CaMgAgAu4 (I-4m2)

This crystal was modelled from CaMgAg5 (I-4m2; itself a constructed crystal) by replacing 80% of the Ag by Au in an ordered pattern.

r2SCAN: meta-GGA DFT (our DFT code), gave the structure
HSE06: hybrid DFT (our DFT code), relaxed for itself
PBEsol: plane-wave DFT (our DFT code), relaxed for itself
r2SCAN+D3(BJ)-ATM+SOC: meta-GGA DFT (our DFT code), relaxed for itself

Computing times, on virtual CPUs of a shared AMD EPYC server
Method | k-points | One run
r2SCAN (our DFT code) | 8×8×8 | 80 s on 1 CPU
r2SCAN (VASP) | 8×8×8 | not given
PBEsol (our DFT code) | 8×8×8 | 46 s on 1 CPU
r2SCAN+D3(BJ)-ATM+SOC (our DFT code) | 8×8×8 | 89 s on 2 CPUs
HSE06 (our DFT code) | 7×7×7 | 58 s on 8 CPUs
HSE12s (our DFT code) | 7×7×7 | 63 s on 8 CPUs
One run is the wall time to compute the 7-atom cell from scratch, at fixed geometry with those k-points, plus any analysis of its bands, orbitals and charges, which differs between methods.

HSE06 tends to make a metal's bands too wide and its moments too large, so a GGA is often nearer to measurement. The density of states is a broadened average over interpolated bands, and can be 20% or more from the value at the Fermi level itself.

Property | Method and value
Formation energy (eV/atom) | r2SCAN gives −0.550, HSE06 gives −0.503, PBEsol gives −0.514, r2SCAN+D3(BJ)-ATM+SOC gives −0.549
Volume per atom (Å³) | r2SCAN gives 19.45, HSE06 gives 19.74, PBEsol gives 18.95, r2SCAN+D3(BJ)-ATM+SOC gives 19.05
Density of states within 0.4 eV of E_F (states/eV per atom) | r2SCAN gives 0.29, HSE06 gives 0.28, PBEsol gives 0.32, r2SCAN+D3(BJ)-ATM+SOC gives 0.30

It has no band gap in r2SCAN. It has none in HSE06 or HSE12s either.

At 0 K, the machine-learned potential PET-OMAD-S finds no imaginary vibration in a supercell of 56 atoms. Its r2SCAN energy of mixing from CaMgAg5 and CaMgAu5 in the I-4m2 structure is −51 meV/atom.

The crystal is tetragonal (I-4m2). Its primitive cell in extended XYZ format, in Å:
7
Lattice="-3.5518 3.5518 2.6977 3.5518 -3.5518 2.6977 3.5518 3.5518 -2.6977" pbc="T T T"
Mg 0 3.552 1.349
Ca 0 0 0
Ag 3.552 0 1.349
Au 2.14 2.14 0
Au -1.412 1.412 2.698
Au 1.412 1.412 2.698
Au 1.412 -1.412 2.698